Relaxed surfaces of TiAl2Rh3 (P4/nmm)

Miller indices refer to the conventional cell with roughly a = 4.2 Å, c = 9.7 Å. A slab's termination, or an adsorbate's site, needn't be the most stable one. Unless it was free, the lattice is the bulk crystal's, which may come from another functional.

A (001) slab (8 Al, 12 Rh and 4 Ti atoms), relaxed in RPBE:
24
Lattice="5.9339 0 0 0 5.9339 0 0 0 24.5015" pbc="T T F"
Al 1.483 0 7.741
Al 4.45 0 7.665
Rh 2.973 1.515 9.058
Rh 5.928 1.515 9.058
Rh 2.973 4.419 9.058
Rh 5.928 4.419 9.058
Ti 4.45 0 10.545
Al 1.483 0 10.612
Ti 1.483 2.967 10.631
Al 4.45 2.967 10.644
Rh 2.973 1.483 12.251
Rh 5.928 1.483 12.251
Rh 2.973 4.45 12.251
Rh 5.928 4.45 12.251
Ti 1.483 0 13.87
Al 4.45 0 13.857
Al 1.483 2.967 13.889
Ti 4.45 2.967 13.956
Rh 2.973 1.452 15.443
Rh 5.928 1.452 15.443
Rh 2.973 4.481 15.443
Rh 5.928 4.481 15.443
Al 1.483 2.967 16.76
Al 4.45 2.967 16.836

A (001) slab with CO added as an adsorbate (8 Al, 1 C, 1 O, 12 Rh and 4 Ti atoms), relaxed in RPBE with the first 14 atoms held:
26
Lattice="5.9339 0 0 0 5.9339 0 0 0 24.5015" pbc="T T F"
Al 4.45 0 6.415
Al 1.483 0 6.491
Rh 2.973 1.515 7.808
Rh 5.928 1.515 7.808
Rh 2.973 4.419 7.808
Rh 5.928 4.419 7.808
Ti 4.45 0 9.295
Al 1.483 0 9.362
Ti 1.483 2.967 9.381
Al 4.45 2.967 9.394
Rh 2.973 1.483 11.001
Rh 5.928 1.483 11.001
Rh 2.973 4.45 11.001
Rh 5.928 4.45 11.001
Ti 1.492 0 12.61
Al 4.431 0 12.607
Al 1.507 2.967 12.626
Ti 4.473 2.967 12.649
Rh 0.009 1.452 14.135
Rh 0.009 4.482 14.135
Rh 2.963 1.397 14.381
Rh 2.963 4.537 14.381
Al 1.391 2.967 15.55
Al 4.556 2.967 15.577
C 2.944 0 15.916
O 2.973 0 17.097

A (001) slab with CO added as an adsorbate (8 Al, 1 C, 1 O, 12 Rh and 4 Ti atoms), relaxed in RPBE with the first 14 atoms held:
26
Lattice="5.9339 0 0 0 5.9339 0 0 0 24.5015" pbc="T T F"
Al 4.45 0 6.415
Al 1.483 0 6.491
Rh 2.973 1.515 7.808
Rh 5.928 1.515 7.808
Rh 2.973 4.419 7.808
Rh 5.928 4.419 7.808
Ti 4.45 0 9.295
Al 1.483 0 9.362
Ti 1.483 2.967 9.381
Al 4.45 2.967 9.394
Rh 2.973 1.483 11.001
Rh 5.928 1.483 11.001
Rh 2.973 4.45 11.001
Rh 5.928 4.45 11.001
Ti 1.484 0.001 12.626
Al 4.45 0 12.615
Al 1.484 2.967 12.647
Ti 4.449 2.967 12.714
Rh 0.003 1.461 14.201
Rh 2.964 1.46 14.202
Rh 0.003 4.473 14.201
Rh 2.964 4.474 14.202
Al 1.483 2.969 15.582
Al 4.45 2.968 15.579
C 1.477 2.939 17.614
O 1.475 2.914 18.769
